Relaxed point defects in Mg2PdO4 (P1)

Each is one defect in a periodic cell, named by the atoms that it adds and removes. Nearby atoms may have rearranged, and its site needn't be the most stable one. Unless it was free, the lattice is the bulk crystal's, which may come from another functional.

Mg in place of one Pd atom (Mg33O64Pd15, charge -1, atomic moments summing to 0.9 μB), loosely relaxed in r2SCAN:
112
Lattice="-6.005 -5.9519 -8.4009 0.0119 -11.9847 0.0488 -6.0869 5.9639 8.4508" pbc="T T T"
Pd -6.004 -10.458 -8.372
O -6.075 -10.464 -6.39
O -6.057 -16.452 -6.309
O -6.126 -7.43 -6.254
O -6.113 -13.488 -6.225
Mg -7.51 -11.986 -6.214
Mg -7.517 -8.929 -6.228
Mg -4.419 -10.515 -5.275
Mg -4.436 -4.524 -5.3
O -7.57 -14.822 -4.193
Mg -6.034 -13.456 -4.185
O -7.572 -12.08 -4.164
O -7.555 -8.828 -4.212
Mg -6.036 -7.429 -4.212
O -7.589 -6.085 -4.195
O -4.483 -12.084 -4.107
O -4.487 -8.868 -4.065
O -4.469 -6.086 -4.125
O -4.476 -14.865 -4.026
Mg -7.596 -4.432 -3.156
Mg -7.595 -10.42 -3.114
O -9.175 -13.509 -2.096
O -3.137 -13.514 -2.115
Mg -4.532 -11.977 -2.094
Pd -4.526 -8.971 -2.071
O -9.165 -7.489 -2.116
O -5.871 -7.503 -2.111
O -3.138 -7.512 -2.136
Mg -4.535 -5.989 -2.129
Pd -4.532 -2.982 -2.093
O -5.884 -1.527 -2.136
O -3.147 -10.453 -1.97
O -5.922 -10.432 -1.975
O -9.193 -4.458 -1.964
O -3.151 -4.466 -1.982
O -5.927 -4.445 -1.992
O -9.18 -10.447 -1.943
Mg -1.46 -7.599 -1.076
Mg -7.5 -7.545 -1.069
Mg -7.512 -1.526 -1.08
Mg -1.475 -1.505 -1.09
O -10.509 -11.847 0.011
O -4.544 -11.837 -0.006
O -10.52 -9.091 -0.018
O -4.543 -9.103 -0.027
O -10.571 -5.824 0.009
O -4.525 -5.829 -0.015
O -1.505 -5.839 0.044
Pd -3.005 -4.503 0.038
O -10.573 -3.127 -0.011
O -4.525 -3.133 -0.034
O -1.567 -11.863 0.072
O -7.542 -11.825 0.091
Pd -9.063 -10.484 0.079
Pd -6.044 -10.485 0.073
Pd -3 -10.497 0.052
Mg 0 -10.508 0.05
O -7.538 -9.134 0.116
O -1.555 -9.139 0.108
O -7.552 -5.828 0.07
Pd -9.05 -4.496 0.059
Pd -6.047 -4.498 0.057
O -7.554 -3.159 0.091
O -1.505 -3.166 0.067
Mg -10.582 -7.486 1.22
Mg -4.579 -7.45 1.247
Mg -10.584 -1.375 1.212
Mg -4.584 -1.413 1.227
O -2.911 -10.503 2.027
O -8.926 -4.501 2.028
O -6.12 -4.504 2.034
O -2.885 -4.511 2.009
O -8.928 -10.49 2.055
O -6.122 -10.494 2.054
Mg -1.537 -0.008 2.127
Mg -7.528 -8.969 2.214
Mg -1.529 -9.005 2.165
O -6.184 -7.49 2.219
Mg -7.526 -6.018 2.225
Mg -7.528 -2.977 2.208
O -6.196 -1.507 2.183
O -2.939 -1.515 2.248
Mg -7.538 -0.025 2.181
O -8.973 -7.481 2.303
O -2.933 -7.487 2.275
O -8.976 -1.505 2.281
Mg -4.501 1.434 3.112
Mg -4.483 -4.55 3.158
Mg -6.073 -7.47 4.235
O -7.616 -2.879 4.23
Mg -6.073 -1.5 4.206
Pd -3.034 -1.504 4.238
O -7.607 -8.865 4.251
Pd -9.076 -7.486 4.288
Pd -3.031 -7.492 4.261
O -7.632 -6.112 4.283
O -4.504 -6.12 4.33
Pd -9.076 -1.498 4.264
O -7.625 -0.126 4.251
O -4.517 -0.127 4.295
O -4.523 -8.904 4.394
O -4.521 -2.91 4.357
Mg -7.639 1.527 5.293
Mg -7.586 -4.457 5.353
O -5.915 -1.551 6.326
Mg -4.573 -0.043 6.296
Pd -4.572 2.98 6.331
O -5.928 4.429 6.296
Mg -4.592 -5.998 6.357
O -5.939 -4.463 6.435
Pd -4.565 -3.02 6.365
O -5.964 1.512 6.441

Pd in place of one O atom (Mg32O63Pd17, charge +2), loosely relaxed in r2SCAN:
112
Lattice="-6.005 -5.9519 -8.4009 0.0119 -11.9847 0.0488 -6.0869 5.9639 8.4508" pbc="T T T"
Pd -6.006 -10.456 -8.367
Pd -6.008 -16.443 -8.303
O -6.094 -10.498 -6.397
O -6.11 -16.491 -6.321
O -6.188 -7.535 -6.275
O -6.165 -13.485 -6.201
Mg -7.505 -11.997 -6.213
Mg -7.523 -8.992 -6.231
Mg -7.494 -14.96 -6.146
Mg -4.46 -10.498 -5.281
Mg -4.489 -4.501 -5.272
O -7.605 -6.249 -4.286
Mg -5.986 -13.38 -4.228
O -7.622 -8.902 -4.209
Mg -6.047 -7.523 -4.248
Pd -9.044 -13.419 -4.115
O -7.579 -12.084 -4.147
O -4.46 -12.044 -4.085
Pd -3.017 -7.438 -4.137
O -4.519 -6.089 -4.108
O -7.549 -14.843 -3.994
O -4.477 -14.823 -4.028
O -4.474 -8.866 -4.035
Mg -7.632 -4.69 -3.323
Mg -7.602 -10.453 -3.063
O -3.124 -13.504 -2.094
Mg -4.527 -11.95 -2.085
O -9.168 -7.512 -2.108
O -5.903 -7.508 -2.1
O -3.151 -7.502 -2.093
Mg -4.584 -5.98 -2.117
Pd -4.524 -2.953 -2.102
O -5.89 -1.501 -2.091
O -9.128 -13.464 -2.035
Pd -10.567 -8.972 -1.988
Pd -4.536 -8.956 -2.04
O -3.188 -4.464 -1.99
O -9.101 -4.379 -1.986
O -6.047 -4.343 -2.015
Mg -7.495 -2.614 -1.993
O -9.19 -10.469 -1.877
O -5.923 -10.429 -1.932
O -3.134 -10.415 -1.933
Mg -1.45 -1.535 -1.087
Mg -7.501 -7.558 -1.014
Mg -1.471 -7.544 -1.025
O -4.53 -3.117 -0.051
Pd -7.433 -0.743 -0.066
O -4.49 -11.792 0.001
O -10.584 -9.101 0.043
O -4.493 -9.065 0.003
O -10.554 -5.812 0.01
O -4.573 -5.804 -0.015
O -1.52 -5.826 0.042
Pd -3.024 -4.506 0.031
O -10.582 -3.113 -0.004
O -7.59 -3.083 0.01
O -10.589 -11.824 0.072
O -1.515 -11.812 0.076
Pd -6.049 -10.507 0.108
Pd -2.999 -10.463 0.089
O -7.556 -9.204 0.141
O -1.5 -9.147 0.148
O -7.559 -5.784 0.089
Pd -9.069 -4.473 0.064
Pd -6.06 -4.454 0.061
O -1.52 -3.187 0.054
Pd -9.042 -10.517 0.155
Mg -4.575 -1.411 1.119
Mg -10.632 -7.405 1.302
Mg -4.576 -7.408 1.271
Mg -10.645 -1.419 1.273
O -6.454 -1.247 1.621
O -2.907 -4.553 1.992
O -8.956 -4.443 2.022
O -6.131 -4.354 2.034
O -6.159 -10.471 2.101
O -2.891 -10.525 2.073
O -8.963 -10.419 2.115
Mg -1.52 -0.105 2.112
Mg -7.531 -8.9 2.23
O -6.197 -7.426 2.21
Mg -7.534 -5.955 2.237
Mg -7.624 -2.912 2.168
O -3.023 -1.593 2.238
O -2.937 -7.535 2.315
O -8.977 -7.426 2.314
O -9.004 -1.408 2.331
Mg -7.641 0.166 2.449
Mg -4.523 1.449 3.125
Mg -4.479 -4.543 3.15
Mg -6.077 -7.453 4.232
O -7.575 -2.813 4.19
Pd -3.079 -1.582 4.22
O -7.606 -8.839 4.26
Pd -9.064 -7.451 4.297
O -7.617 -6.076 4.292
O -4.494 -6.106 4.338
O -4.562 -0.172 4.272
O -4.519 -8.882 4.416
O -4.599 -2.924 4.409
O -7.615 -0.12 4.373
Mg -6.116 -1.475 4.462
Mg -7.631 -4.418 5.324
Mg -7.64 1.589 5.354
Mg -4.538 -0.013 6.312
Pd -4.573 3.009 6.347
O -5.915 4.447 6.306
Mg -4.572 -6.009 6.364
O -5.892 -1.538 6.438
O -5.93 1.533 6.433
O -5.965 -4.459 6.501

Pd in place of one O atom (Mg32O63Pd17, charge +4), loosely relaxed in r2SCAN:
112
Lattice="-6.005 -5.9519 -8.4009 0.0119 -11.9847 0.0488 -6.0869 5.9639 8.4508" pbc="T T T"
O -6.094 -16.453 -6.375
O -6.113 -10.449 -6.412
Mg -7.435 -14.956 -6.181
O -6.212 -13.421 -6.216
Mg -7.469 -11.897 -6.176
Mg -7.521 -8.93 -6.235
O -6.175 -7.472 -6.249
Mg -7.486 -5.998 -6.229
Mg -4.512 -10.454 -5.274
Mg -4.504 -4.53 -5.291
O -7.584 -14.797 -4.176
Mg -6.047 -13.412 -4.193
O -7.541 -8.855 -4.217
Pd -9.019 -7.505 -4.152
Mg -6.066 -7.439 -4.227
O -7.62 -6.08 -4.171
O -4.477 -14.823 -4.056
O -7.642 -12.068 -4.146
O -4.465 -12.052 -4.126
Pd -3.016 -7.436 -4.131
O -4.503 -6.085 -4.125
O -4.496 -8.842 -4.004
Mg -7.618 -10.407 -3.095
Mg -7.626 -4.418 -3.137
Mg -4.618 -5.904 -2.169
O -9.192 -13.517 -2.125
O -5.877 -13.454 -2.102
O -3.127 -13.482 -2.146
Mg -4.536 -11.961 -2.11
Pd -10.533 -9.006 -2.052
O -9.143 -7.57 -2.107
O -5.892 -7.488 -2.095
Pd -4.554 -2.934 -2.116
Pd -4.569 -8.948 -2.043
O -9.225 -4.46 -1.961
O -5.973 -4.366 -1.988
O -3.185 -4.412 -2.015
O -9.181 -10.494 -1.903
O -5.942 -10.426 -1.935
O -3.166 -10.428 -1.944
O -3.202 -7.469 -1.925
Mg -1.341 -7.67 -1.327
Mg -7.502 -1.533 -1.107
Mg -7.505 -7.509 -1.041
Mg -1.506 -1.545 -1.042
O -4.58 -5.749 -0.076
O -4.565 -3.084 -0.064
O -10.578 -11.803 0.041
O -4.537 -11.799 0.026
O -10.569 -9.123 0.022
O -1.633 -5.912 0.022
O -10.589 -5.828 0.014
Pd -3.052 -4.453 0.004
Pd -0.043 -4.537 0.019
O -10.634 -3.146 -0.046
O -7.531 -11.789 0.131
O -1.52 -11.799 0.063
Pd -9.066 -10.49 0.101
Pd -6.053 -10.461 0.08
Pd -3.007 -10.49 0.061
Pd -0.003 -10.479 0.051
O -1.547 -9.101 0.08
O -4.493 -9.049 0.093
O -7.581 -5.8 0.114
Pd -9.097 -4.473 0.062
Pd -6.092 -4.453 0.057
O -1.523 -3.186 0.062
O -7.602 -3.125 0.113
O -7.555 -9.12 0.174
Mg -3.425 -7.235 0.275
Mg -4.601 -1.47 1.217
Mg -10.657 -7.406 1.292
Mg -10.65 -1.422 1.28
O -2.881 -10.481 2.025
O -6.181 -4.544 2.042
O -2.919 -4.518 1.975
O -9.03 -4.382 2.032
O -8.981 -10.565 2.078
O -6.057 -10.239 2.107
Pd -4.783 -8.632 2.164
O -3.092 -7.527 2.222
Mg -7.733 -5.819 2.234
Mg -7.547 -2.939 2.232
O -6.209 -1.434 2.198
Mg -7.611 -0.06 2.238
Mg -7.773 -9.073 2.252
O -8.913 -7.449 2.259
O -2.963 -1.481 2.256
O -9.018 -1.502 2.356
Mg -4.506 -4.615 3.115
Mg -4.389 1.141 3.166
O -7.565 -8.818 4.197
O -7.597 -6.114 4.208
Mg -6.054 -1.521 4.212
O -4.542 -8.957 4.287
Pd -9.079 -7.459 4.267
Pd -3.051 -7.494 4.276
O -4.605 -6.195 4.305
O -7.626 -2.844 4.298
O -7.639 -0.123 4.289
O -4.482 -2.984 4.369
O -4.51 -0.239 4.372
Mg -6.163 -7.449 4.519
Mg -7.65 -4.484 5.318
Mg -7.657 1.557 5.291
Mg -4.582 -6.015 6.346
O -5.805 -1.579 6.277
Mg -4.543 -0.062 6.331
Pd -4.61 2.956 6.333
O -5.98 1.495 6.427
O -5.937 4.439 6.408
O -5.972 -4.474 6.461

Pd in place of one O atom (Mg32O63Pd17, charge +1, atomic moments summing to 0.9 μB), loosely relaxed in r2SCAN:
112
Lattice="-6.005 -5.9519 -8.4009 0.0119 -11.9847 0.0488 -6.0869 5.9639 8.4508" pbc="T T T"
Pd -6.005 -16.431 -8.315
O -6.093 -10.496 -6.396
O -6.103 -16.474 -6.328
O -6.171 -7.528 -6.269
Mg -7.506 -6.047 -6.284
Mg -7.488 -14.945 -6.152
O -6.166 -13.471 -6.18
Mg -7.506 -11.992 -6.206
Mg -7.509 -8.986 -6.226
Mg -4.459 -10.497 -5.281
Mg -4.476 -4.502 -5.287
O -7.589 -6.232 -4.272
Mg -5.994 -13.37 -4.215
O -7.603 -8.901 -4.201
Mg -6.038 -7.516 -4.246
O -7.595 -12.079 -4.139
O -4.461 -12.036 -4.075
Pd -3.015 -7.44 -4.143
O -4.514 -6.081 -4.108
O -7.559 -14.83 -3.98
O -4.486 -14.823 -4.025
O -4.476 -8.867 -4.036
Mg -7.643 -4.669 -3.307
Mg -7.601 -10.452 -3.047
O -9.179 -13.488 -2.064
O -3.125 -13.504 -2.095
Mg -4.524 -11.947 -2.071
O -9.173 -7.511 -2.108
O -5.9 -7.503 -2.096
O -3.149 -7.492 -2.1
Mg -4.585 -5.974 -2.118
Pd -4.531 -2.948 -2.097
O -5.876 -13.475 -2.044
Pd -10.579 -8.966 -2.002
Pd -4.529 -8.95 -2.036
O -3.193 -4.46 -1.986
O -9.119 -4.383 -1.985
O -6.05 -4.335 -2.008
Mg -7.511 -2.561 -1.958
O -9.207 -10.466 -1.894
O -5.909 -10.424 -1.926
O -3.129 -10.414 -1.929
Mg -1.463 -7.54 -1.051
Mg -1.456 -1.53 -1.079
Mg -7.505 -7.576 -1.015
O -4.471 -11.799 0.021
O -10.646 -9.054 0.017
O -4.454 -9.037 -0.002
O -10.568 -5.815 0.004
O -4.573 -5.803 -0.015
O -1.524 -5.831 0.044
Pd -3.027 -4.505 0.034
Pd -0.008 -4.508 0.031
O -10.59 -3.117 -0.014
O -7.593 -3.089 0.026
O -4.534 -3.117 -0.042
Pd -7.346 -0.675 0.007
O -10.605 -11.824 0.056
O -1.513 -11.818 0.082
Pd -9.031 -10.55 0.131
Pd -6.026 -10.498 0.118
Pd -2.989 -10.458 0.092
O -7.552 -9.22 0.126
O -1.498 -9.131 0.141
O -7.565 -5.793 0.081
Pd -9.07 -4.476 0.063
Pd -6.069 -4.459 0.065
O -1.523 -3.183 0.058
Mg -4.567 -1.416 1.162
Mg -10.65 -7.419 1.29
Mg -4.578 -7.41 1.268
Mg -10.636 -1.412 1.259
O -6.372 -1.325 1.821
O -8.955 -4.452 2.022
O -2.905 -4.543 1.996
O -6.136 -4.399 2.037
O -6.149 -10.471 2.108
O -2.877 -10.514 2.077
O -8.954 -10.444 2.105
Mg -7.544 -8.922 2.215
O -6.207 -7.445 2.198
Mg -7.541 -5.971 2.229
Mg -7.605 -2.922 2.178
O -2.987 -1.583 2.242
O -2.936 -7.523 2.306
O -8.992 -7.435 2.31
O -9.002 -1.422 2.322
Mg -7.625 0.148 2.446
Mg -4.481 -4.545 3.148
Mg -4.514 1.442 3.117
Mg -6.09 -7.463 4.219
O -7.588 -2.828 4.2
Pd -3.061 -1.576 4.222
O -7.619 -8.844 4.251
Pd -9.073 -7.455 4.294
Pd -3.057 -7.471 4.28
O -7.625 -6.083 4.284
O -4.517 -6.112 4.327
O -4.535 -0.161 4.274
O -4.536 -8.891 4.4
O -4.581 -2.923 4.385
Mg -6.102 -1.476 4.363
O -7.62 -0.121 4.376
Mg -7.635 -4.427 5.323
Mg -7.65 1.584 5.348
O -5.924 -7.544 6.342
Mg -4.557 -0.021 6.303
Pd -4.593 3 6.332
Mg -4.584 -6.011 6.358
O -5.908 -1.536 6.376
O -5.952 1.519 6.434
O -5.975 -4.459 6.489

Pd in place of one O atom (Mg32O63Pd17, charge +3, atomic moments summing to 1 μB), loosely relaxed in r2SCAN:
112
Lattice="-6.005 -5.9519 -8.4009 0.0119 -11.9847 0.0488 -6.0869 5.9639 8.4508" pbc="T T T"
O -6.092 -16.449 -6.373
O -6.12 -10.459 -6.392
Mg -7.454 -14.957 -6.184
O -6.207 -13.432 -6.22
Mg -7.482 -11.913 -6.18
Mg -7.521 -8.931 -6.231
O -6.185 -7.467 -6.249
Mg -7.494 -5.994 -6.232
Mg -4.508 -10.455 -5.271
Mg -4.504 -4.534 -5.292
O -7.593 -14.802 -4.178
Mg -6.052 -13.416 -4.197
O -7.553 -8.852 -4.212
Pd -9.025 -7.493 -4.153
Mg -6.062 -7.444 -4.229
O -7.615 -6.078 -4.17
O -4.477 -14.828 -4.056
O -7.631 -12.064 -4.149
O -4.464 -12.059 -4.129
Pd -3.009 -7.438 -4.14
O -4.499 -6.085 -4.128
O -4.49 -8.837 -4.04
Mg -7.618 -10.41 -3.097
Mg -7.633 -4.418 -3.133
Mg -4.612 -5.915 -2.173
O -9.186 -13.507 -2.123
O -5.878 -13.461 -2.102
O -3.124 -13.488 -2.141
Mg -4.537 -11.964 -2.114
Pd -10.538 -8.996 -2.054
Pd -4.563 -8.96 -2.066
O -9.148 -7.557 -2.106
O -5.889 -7.493 -2.103
Pd -4.553 -2.938 -2.117
O -3.166 -10.44 -1.957
O -5.971 -4.37 -1.992
O -3.182 -4.417 -2.018
O -9.186 -10.486 -1.904
O -5.943 -10.436 -1.948
O -3.192 -7.474 -1.938
O -9.218 -4.462 -1.946
Mg -1.338 -7.612 -1.282
Mg -7.508 -1.536 -1.109
Mg -7.499 -7.514 -1.049
Mg -1.492 -1.546 -1.042
O -4.58 -5.75 -0.084
O -4.56 -3.084 -0.065
O -10.582 -11.804 0.049
O -4.538 -11.809 0.018
O -10.57 -9.115 0.021
O -4.512 -9.078 0.034
O -1.64 -5.921 0.023
O -10.586 -5.835 0.026
Pd -3.048 -4.456 0.003
Pd -0.036 -4.538 0.036
O -10.631 -3.166 0.028
O -7.547 -11.802 0.129
O -1.512 -11.803 0.061
Pd -9.069 -10.491 0.101
Pd -6.06 -10.477 0.071
Pd -3.008 -10.498 0.054
Pd -0.004 -10.479 0.053
O -1.55 -9.101 0.076
O -7.569 -5.809 0.112
Pd -9.095 -4.478 0.076
Pd -6.091 -4.454 0.052
O -1.521 -3.187 0.067
O -7.6 -3.128 0.116
O -7.559 -9.126 0.165
Mg -3.464 -7.262 0.304
Mg -4.599 -1.465 1.218
Mg -10.649 -7.41 1.304
Mg -10.653 -1.434 1.289
O -2.869 -10.495 2.02
O -6.172 -4.541 2.038
O -2.922 -4.512 1.973
O -9.019 -4.395 2.044
O -8.986 -10.558 2.077
O -6.09 -10.289 2.089
Pd -4.864 -8.569 2.162
O -3.078 -7.493 2.231
Mg -7.712 -5.828 2.235
Mg -7.547 -2.938 2.23
O -6.207 -1.444 2.195
Mg -7.593 -0.047 2.239
Mg -7.756 -9.075 2.251
O -8.902 -7.453 2.264
O -2.964 -1.487 2.257
O -9.012 -1.494 2.35
Mg -4.502 -4.611 3.117
Mg -4.395 1.193 3.151
O -7.567 -8.825 4.204
O -7.59 -6.12 4.212
Mg -6.056 -1.511 4.21
O -4.558 -8.92 4.285
Pd -9.076 -7.461 4.272
Pd -3.05 -7.482 4.279
O -4.596 -6.173 4.318
O -7.62 -2.849 4.285
O -7.63 -0.119 4.292
O -4.488 -2.973 4.367
O -4.51 -0.21 4.358
Mg -6.142 -7.46 4.511
Mg -7.644 -4.48 5.32
Mg -7.642 1.555 5.3
O -5.816 -1.572 6.274
Mg -4.548 -0.048 6.327
Pd -4.599 2.961 6.341
Mg -4.581 -6.018 6.351
O -5.983 1.491 6.448
O -5.934 4.444 6.407
O -5.967 -4.471 6.462

Pd in place of one Mg atom (Mg31O64Pd17, charge +2), loosely relaxed in r2SCAN:
112
Lattice="-6.005 -5.9519 -8.4009 0.0119 -11.9847 0.0488 -6.0869 5.9639 8.4508" pbc="T T T"
O -6.089 -16.427 -6.379
O -6.096 -10.491 -6.408
Mg -7.52 -11.949 -6.251
O -6.155 -7.466 -6.257
Mg -7.516 -14.96 -6.233
Mg -7.491 -8.932 -6.236
Mg -7.493 -5.992 -6.245
O -6.131 -13.45 -6.129
Mg -4.459 -4.572 -5.357
Mg -4.46 -10.461 -5.32
O -7.513 -14.807 -4.169
O -7.517 -12.108 -4.161
O -7.572 -8.843 -4.212
Mg -6.038 -7.448 -4.237
O -7.588 -6.082 -4.187
Pd -6.029 -13.447 -4.144
O -4.527 -12.097 -4.111
O -4.487 -8.875 -4.056
O -4.481 -6.077 -4.131
O -4.532 -14.837 -4.045
Mg -7.569 -10.38 -3.07
Mg -7.588 -4.474 -3.106
O -9.166 -13.497 -2.088
O -5.89 -13.489 -2.1
O -3.14 -13.502 -2.104
Mg -4.508 -11.954 -2.058
Pd -4.527 -8.967 -2.072
O -9.176 -7.508 -2.113
O -5.877 -7.518 -2.117
O -3.151 -7.509 -2.141
Mg -4.552 -5.998 -2.133
Pd -4.53 -2.987 -2.076
O -3.142 -10.451 -1.965
O -5.906 -10.444 -1.962
O -9.195 -4.454 -1.963
O -3.172 -4.45 -1.99
O -5.923 -4.438 -1.986
O -9.183 -10.454 -1.938
Mg -7.496 -7.534 -1.068
Mg -1.46 -7.548 -1.147
Mg -1.445 -1.545 -1.11
Mg -7.54 -1.533 -1.03
O -10.567 -11.805 0.036
O -4.517 -11.816 0.019
Pd 0.005 -10.49 0.043
O -10.571 -9.106 0.012
O -4.521 -9.119 -0.012
O -10.579 -5.835 0.005
O -4.53 -5.833 -0.015
O -1.507 -5.849 0.028
Pd -3.011 -4.509 0.031
Pd 0 -4.508 0.014
O -10.578 -3.13 -0.023
O -4.523 -3.128 -0.049
O -7.55 -11.808 0.097
O -1.502 -11.814 0.058
Pd -9.046 -10.48 0.087
Pd -6.041 -10.482 0.088
Pd -2.999 -10.485 0.06
O -7.547 -9.148 0.113
O -1.497 -9.136 0.08
O -7.554 -5.825 0.069
Pd -9.058 -4.502 0.061
Pd -6.048 -4.504 0.061
O -7.559 -3.17 0.094
O -1.511 -3.178 0.053
Mg -10.63 -1.429 1.249
Mg -10.59 -7.427 1.264
Mg -4.582 -7.43 1.261
Mg -4.579 -1.418 1.256
O -2.884 -10.5 2.031
O -8.939 -4.51 2.031
O -6.129 -4.503 2.035
O -2.891 -4.509 1.999
O -8.927 -10.478 2.054
O -6.125 -10.489 2.062
Mg -7.521 -8.967 2.22
O -6.191 -7.492 2.223
Mg -7.525 -6.014 2.213
Mg -7.541 -2.976 2.206
O -6.208 -1.504 2.167
O -2.931 -1.508 2.248
Mg -7.542 -0.022 2.196
O -8.978 -7.484 2.319
O -2.91 -7.5 2.278
O -8.988 -1.493 2.273
Mg -4.488 -4.533 3.13
Mg -4.497 1.421 3.1
Mg -6.068 -7.472 4.226
O -7.616 -2.865 4.23
Mg -6.077 -1.485 4.191
Pd -3.031 -1.502 4.232
O -7.626 -8.848 4.264
Pd -9.057 -7.483 4.295
Pd -3.039 -7.495 4.263
O -7.638 -6.116 4.288
O -4.473 -6.121 4.314
Pd -9.085 -1.491 4.259
O -7.636 -0.123 4.258
O -4.511 -0.127 4.286
O -4.491 -8.888 4.387
O -4.52 -2.912 4.367
Mg -7.622 -4.443 5.328
Mg -7.638 1.525 5.296
O -5.898 -7.542 6.331
Mg -4.57 -6.015 6.333
Pd -4.558 -3.009 6.348
O -5.899 -1.553 6.311
Mg -4.572 -0.031 6.285
Pd -4.566 2.983 6.33
O -5.957 1.525 6.424
O -5.949 -4.473 6.452
